Relaxed structures: Pnma Bi2S3(100) on Fd-3m Si(100)

3 cells of Bi2S3(100) on 9 of Si(100), with [011] along [011]; the film is strained by +2.4% and −2.4% in the plane and +0.4% along its normal. The learned potential PET-MAD placed the film on the substrate, for up to three pairs of terminations. DFT then relaxed up to 6 Å on each side of the interface, with the rest of the substrate held and the rest of the film rigid, and the same atoms of each slab alone.

The interface (48 Bi, 18 H, 72 S and 153 Si atoms), relaxed in r2SCAN+rVV10:
291
Lattice="-11.5209 0 0 -3.8403 -11.5209 0 0 0 60.48" pbc="T T F"
H -13.438 -9.861 6.792
H -9.598 -9.861 6.792
H -5.758 -9.861 6.792
H -13.438 -6.021 6.792
H -9.598 -6.021 6.792
H -5.758 -6.021 6.792
H -9.598 -2.181 6.792
H -5.758 -2.181 6.792
H -1.918 -2.181 6.792
H -13.447 -7.83 7.942
H -9.606 -7.83 7.942
H -5.766 -7.83 7.942
H -9.606 -3.99 7.942
H -5.766 -3.99 7.942
H -1.926 -3.99 7.942
H -9.606 -0.15 7.942
H -5.766 -0.15 7.942
H -1.926 -0.15 7.942
Si -13.441 -9.298 8.165
Si -9.601 -9.298 8.165
Si -5.761 -9.298 8.165
Si -9.601 -5.457 8.165
Si -5.761 -5.457 8.165
Si -1.92 -5.457 8.165
Si -9.601 -1.617 8.165
Si -5.761 -1.617 8.165
Si -1.92 -1.617 8.165
Si -11.522 -9.625 9.457
Si -7.682 -9.625 9.457
Si -3.842 -9.625 9.457
Si -11.522 -5.785 9.457
Si -7.682 -5.785 9.457
Si -3.842 -5.785 9.457
Si -11.522 -1.945 9.457
Si -7.682 -1.945 9.457
Si -3.842 -1.945 9.457
Si -11.521 -7.703 10.813
Si -7.68 -7.703 10.813
Si -3.84 -7.703 10.813
Si -11.521 -3.863 10.813
Si -7.68 -3.863 10.813
Si -3.84 -3.863 10.813
Si -11.521 -0.022 10.813
Si -7.68 -0.022 10.813
Si -3.84 -0.022 10.813
Si -13.441 -11.519 12.169
Si -9.601 -11.519 12.169
Si -5.761 -11.519 12.169
Si -13.441 -7.679 12.169
Si -9.601 -7.679 12.169
Si -5.761 -7.679 12.169
Si -9.601 -3.838 12.169
Si -5.761 -3.838 12.169
Si -1.921 -3.838 12.169
Si -13.441 -9.601 13.524
Si -9.601 -9.601 13.524
Si -5.76 -9.601 13.524
Si -9.601 -5.76 13.524
Si -5.76 -5.76 13.524
Si -1.92 -5.76 13.524
Si -9.601 -1.92 13.524
Si -5.76 -1.92 13.524
Si -1.92 -1.92 13.524
Si -11.521 -9.601 14.881
Si -7.681 -9.601 14.881
Si -3.84 -9.601 14.881
Si -11.521 -5.76 14.881
Si -7.681 -5.76 14.881
Si -3.84 -5.76 14.881
Si -11.521 -1.92 14.881
Si -7.681 -1.92 14.881
Si -3.84 -1.92 14.881
Si -11.521 -7.681 16.239
Si -7.681 -7.681 16.239
Si -3.84 -7.681 16.239
Si -11.521 -3.84 16.239
Si -7.681 -3.84 16.239
Si -3.84 -3.84 16.239
Si -7.681 0 16.239
Si -3.84 0 16.239
Si 0 0 16.239
Si -13.441 -7.681 17.597
Si -9.601 -7.681 17.597
Si -5.76 -7.681 17.597
Si -9.601 -3.84 17.597
Si -5.76 -3.84 17.597
Si -1.92 -3.84 17.597
Si -9.601 0 17.597
Si -5.76 0 17.597
Si -1.92 0 17.597
Si -13.441 -9.601 18.955
Si -9.601 -9.601 18.955
Si -5.76 -9.601 18.955
Si -9.601 -5.76 18.955
Si -5.76 -5.76 18.955
Si -1.92 -5.76 18.955
Si -9.601 -1.92 18.955
Si -5.76 -1.92 18.955
Si -1.92 -1.92 18.955
Si -11.521 -9.601 20.312
Si -7.681 -9.601 20.312
Si -3.84 -9.601 20.312
Si -11.521 -5.76 20.312
Si -7.681 -5.76 20.312
Si -3.84 -5.76 20.312
Si -11.521 -1.92 20.312
Si -7.681 -1.92 20.312
Si -3.84 -1.92 20.312
Si -11.521 -7.681 21.67
Si -7.681 -7.681 21.67
Si -3.84 -7.681 21.67
Si -11.521 -3.84 21.67
Si -7.681 -3.84 21.67
Si -3.84 -3.84 21.67
Si -7.681 0 21.67
Si -3.84 0 21.67
Si 0 0 21.67
Si -13.441 -7.681 23.028
Si -9.601 -7.681 23.028
Si -5.76 -7.681 23.028
Si -9.601 -3.84 23.028
Si -5.76 -3.84 23.028
Si -1.92 -3.84 23.028
Si -9.601 0 23.028
Si -5.76 0 23.028
Si -1.92 0 23.028
Si -13.441 -9.601 24.386
Si -9.601 -9.601 24.386
Si -5.76 -9.601 24.386
Si -9.601 -5.76 24.386
Si -5.76 -5.76 24.386
Si -1.92 -5.76 24.386
Si -9.601 -1.92 24.386
Si -5.76 -1.92 24.386
Si -1.92 -1.92 24.386
Si -3.84 -9.612 25.684
Si -11.513 -5.823 25.725
Si -3.833 -5.707 25.671
Si -11.511 -1.956 25.719
Si -3.838 -1.812 25.71
Si -11.534 -9.677 25.765
Si -7.677 -9.531 25.81
Si -7.689 -5.736 25.829
Si -7.698 -1.99 25.812
Si -3.846 -7.648 26.933
Si -11.462 -3.905 27.048
Si -3.795 -3.754 26.954
Si -0.009 -0.009 27.021
Si -11.52 -7.747 27.091
Si -7.7 -11.459 27.157
Si -7.795 -0.081 27.172
Si -7.666 -7.615 27.266
Si -7.675 -3.867 27.312
Si -13.511 -7.722 28.325
Si -1.898 -3.799 28.297
Si -5.707 -11.504 28.434
Si -5.584 -7.609 28.478
Si -5.538 -3.894 28.465
Si -5.84 -0.047 28.456
Si -9.692 -7.671 28.573
Si -9.72 -3.836 28.645
Si -9.754 -0.051 28.567
Si -2.253 -5.747 29.524
Si -14.18 -9.557 29.649
Si -5.049 -9.584 29.651
Si -1.426 -1.951 29.66
Si -9.857 -9.678 29.812
Si -4.764 -5.738 29.785
Si -5.408 -1.953 29.78
Si -10.52 -1.924 29.85
Si -10.11 -5.781 29.968
S -12.085 -5.754 31.01
S -7.006 -2.499 31.119
S -8.29 -10.168 31.218
Bi -3.384 -1.369 31.548
S -8.7 -6.067 31.557
S -13.702 -9.188 31.7
Bi -6.329 -8.548 31.854
S -10.086 -1.92 31.94
Bi -11.144 -9.487 32.186
Bi -5.95 -4.851 32.174
S -3.791 -3.535 33.09
Bi -7.735 -0.92 33.219
S -5.639 -10.553 33.413
S -4.497 -6.971 33.521
Bi -12.101 -1.834 33.916
Bi -9.329 -5.904 34.32
Bi -2.06 -5.752 34.273
S -5.276 -0.338 34.322
Bi -3.301 -9.47 34.449
S -7.815 -8.064 34.512
S -7.3 -4.433 34.816
S -12.471 -7.966 35.066
S -11.426 -4.066 35.052
S -10.215 -0.481 35.072
Bi -4.579 -2.456 35.621
Bi -7.065 -10.32 35.73
Bi -5.785 -6.553 35.845
S -2.23 -1.488 36.155
S -3.391 -5.253 36.41
S -4.735 -9.178 36.634
S -10.7 -9.781 37.297
S -9.42 -5.94 37.297
S -8.14 -2.1 37.297
Bi -12.997 -11.137 37.906
Bi -11.717 -7.296 37.906
Bi -10.437 -3.456 37.906
S -7.489 -8.786 38.343
S -6.209 -4.946 38.343
S -4.929 -1.105 38.343
S -14.012 -8.593 39.174
S -12.732 -4.753 39.174
S -11.452 -0.913 39.174
Bi -9.333 -10.318 39.571
Bi -8.053 -6.477 39.571
Bi -6.773 -2.637 39.571
Bi -5.142 -9.73 39.894
Bi -3.862 -5.89 39.894
Bi -2.582 -2.05 39.894
S -11.983 -11.457 40.294
S -10.702 -7.617 40.294
S -9.422 -3.776 40.294
S -6.978 -11.26 41.127
S -5.698 -7.42 41.127
S -4.418 -3.579 41.127
Bi -12.997 -8.909 41.562
Bi -11.717 -5.069 41.562
Bi -10.437 -1.228 41.562
S -3.771 -10.267 42.169
S -2.491 -6.427 42.169
S -1.211 -2.586 42.169
S -9.537 -10.269 43.008
S -8.257 -6.429 43.008
S -6.977 -2.588 43.008
Bi -7.244 -8.912 43.619
Bi -5.964 -5.072 43.619
Bi -4.684 -1.231 43.619
S -12.746 -11.268 44.059
S -11.466 -7.428 44.059
S -10.186 -3.587 44.059
S -6.233 -11.456 44.887
S -4.953 -7.616 44.887
S -3.673 -3.775 44.887
Bi -10.901 -9.733 45.288
Bi -9.621 -5.893 45.288
Bi -8.341 -2.053 45.288
Bi -3.586 -10.32 45.608
Bi -2.306 -6.48 45.608
Bi -1.026 -2.639 45.608
S -8.254 -8.598 46.011
S -6.974 -4.757 46.011
S -5.694 -0.917 46.011
S -13.26 -8.791 46.833
S -11.98 -4.95 46.833
S -10.7 -1.11 46.833
Bi -7.244 -11.139 47.278
Bi -5.964 -7.299 47.278
Bi -4.684 -3.459 47.278
S -4.946 -9.781 47.887
S -3.666 -5.941 47.887
S -2.386 -2.1 47.887
S -10.751 -9.784 48.713
S -9.47 -5.943 48.713
S -8.19 -2.103 48.713
Bi -13.066 -11.143 49.358
Bi -11.786 -7.303 49.358
Bi -10.506 -3.462 49.358
S -7.499 -8.795 49.771
S -6.218 -4.955 49.771
S -4.938 -1.115 49.771
S -14.076 -8.623 50.592
S -12.796 -4.783 50.592
S -11.516 -0.942 50.592
Bi -9.397 -10.319 50.956
Bi -8.117 -6.478 50.956
Bi -6.837 -2.638 50.956
Bi -5.355 -9.697 51.54
Bi -4.075 -5.856 51.54
Bi -2.795 -2.016 51.54
S -11.983 -11.493 51.721
S -10.703 -7.652 51.721
S -9.423 -3.812 51.721
S -7.138 -11.244 52.747
S -5.858 -7.404 52.747
S -4.578 -3.563 52.747
Bi -13.127 -8.922 52.933
Bi -11.847 -5.082 52.933
Bi -10.567 -1.241 52.933
S -3.757 -10.329 53.705
S -2.477 -6.489 53.705
S -1.197 -2.649 53.705

The strained slab of Pnma Bi2S3(100) alone (48 Bi and 72 S atoms), relaxed in r2SCAN+rVV10:
120
Lattice="-11.5209 0 0 -3.8403 -11.5209 0 0 0 35.84" pbc="T T F"
S -9.472 -10.333 6.806
S -8.194 -6.495 6.804
S -6.915 -2.655 6.804
Bi -7.32 -8.925 7.574
Bi -6.041 -5.085 7.573
Bi -4.76 -1.245 7.57
S -12.852 -11.25 7.766
S -11.57 -7.412 7.767
S -10.292 -3.573 7.762
S -6.18 -11.494 8.79
S -4.9 -7.651 8.79
S -3.621 -3.814 8.791
Bi -11.069 -9.702 8.975
Bi -9.791 -5.86 8.974
Bi -8.51 -2.024 8.971
Bi -3.586 -10.323 9.554
Bi -2.309 -6.482 9.555
Bi -1.031 -2.643 9.557
S -8.271 -8.623 9.912
S -6.99 -4.787 9.912
S -5.712 -0.946 9.907
S -13.212 -8.798 10.742
S -11.935 -4.96 10.744
S -10.651 -1.119 10.739
Bi -7.264 -11.146 11.152
Bi -5.983 -7.308 11.153
Bi -4.705 -3.465 11.151
S -4.948 -9.786 11.793
S -3.668 -5.945 11.794
S -2.389 -2.105 11.796
S -10.663 -9.778 12.629
S -9.383 -5.938 12.629
S -8.103 -2.098 12.629
Bi -12.96 -11.135 13.237
Bi -11.68 -7.294 13.237
Bi -10.4 -3.454 13.237
S -7.453 -8.784 13.675
S -6.173 -4.943 13.675
S -4.893 -1.103 13.675
S -13.976 -8.591 14.505
S -12.696 -4.751 14.505
S -11.416 -0.91 14.505
Bi -9.297 -10.315 14.903
Bi -8.017 -6.475 14.903
Bi -6.737 -2.635 14.903
Bi -5.106 -9.728 15.226
Bi -3.826 -5.888 15.226
Bi -2.546 -2.047 15.226
S -11.946 -11.455 15.625
S -10.666 -7.615 15.625
S -9.386 -3.774 15.625
S -6.942 -11.258 16.459
S -5.662 -7.418 16.459
S -4.382 -3.577 16.459
Bi -12.961 -8.907 16.894
Bi -11.681 -5.066 16.894
Bi -10.4 -1.226 16.894
S -3.735 -10.265 17.5
S -2.455 -6.424 17.5
S -1.175 -2.584 17.5
S -9.501 -10.267 18.34
S -8.22 -6.426 18.34
S -6.94 -2.586 18.34
Bi -7.207 -8.909 18.951
Bi -5.927 -5.069 18.951
Bi -4.647 -1.229 18.951
S -12.71 -11.266 19.391
S -11.43 -7.425 19.391
S -10.15 -3.585 19.391
S -6.197 -11.454 20.218
S -4.917 -7.613 20.218
S -3.637 -3.773 20.218
Bi -10.865 -9.731 20.619
Bi -9.585 -5.891 20.619
Bi -8.304 -2.05 20.619
Bi -3.549 -10.318 20.94
Bi -2.269 -6.478 20.94
Bi -0.989 -2.637 20.94
S -8.218 -8.595 21.342
S -6.938 -4.755 21.342
S -5.658 -0.915 21.342
S -13.223 -8.788 22.165
S -11.943 -4.948 22.165
S -10.663 -1.108 22.165
Bi -7.207 -11.137 22.61
Bi -5.927 -7.297 22.61
Bi -4.647 -3.457 22.61
S -4.91 -9.779 23.219
S -3.63 -5.938 23.219
S -2.35 -2.098 23.219
S -10.714 -9.781 24.045
S -9.434 -5.941 24.045
S -8.154 -2.101 24.045
Bi -13.03 -11.141 24.69
Bi -11.75 -7.3 24.69
Bi -10.47 -3.46 24.69
S -7.462 -8.793 25.103
S -6.182 -4.953 25.103
S -4.902 -1.112 25.103
S -14.04 -8.621 25.924
S -12.76 -4.78 25.924
S -11.48 -0.94 25.924
Bi -9.36 -10.316 26.288
Bi -8.08 -6.476 26.288
Bi -6.8 -2.636 26.288
Bi -5.318 -9.694 26.872
Bi -4.038 -5.854 26.872
Bi -2.758 -2.014 26.872
S -11.947 -11.49 27.053
S -10.666 -7.65 27.053
S -9.386 -3.81 27.053
S -7.102 -11.242 28.079
S -5.822 -7.401 28.079
S -4.542 -3.561 28.079
Bi -13.091 -8.919 28.264
Bi -11.811 -5.079 28.264
Bi -10.53 -1.239 28.264
S -3.721 -10.327 29.036
S -2.441 -6.487 29.036
S -1.161 -2.647 29.036
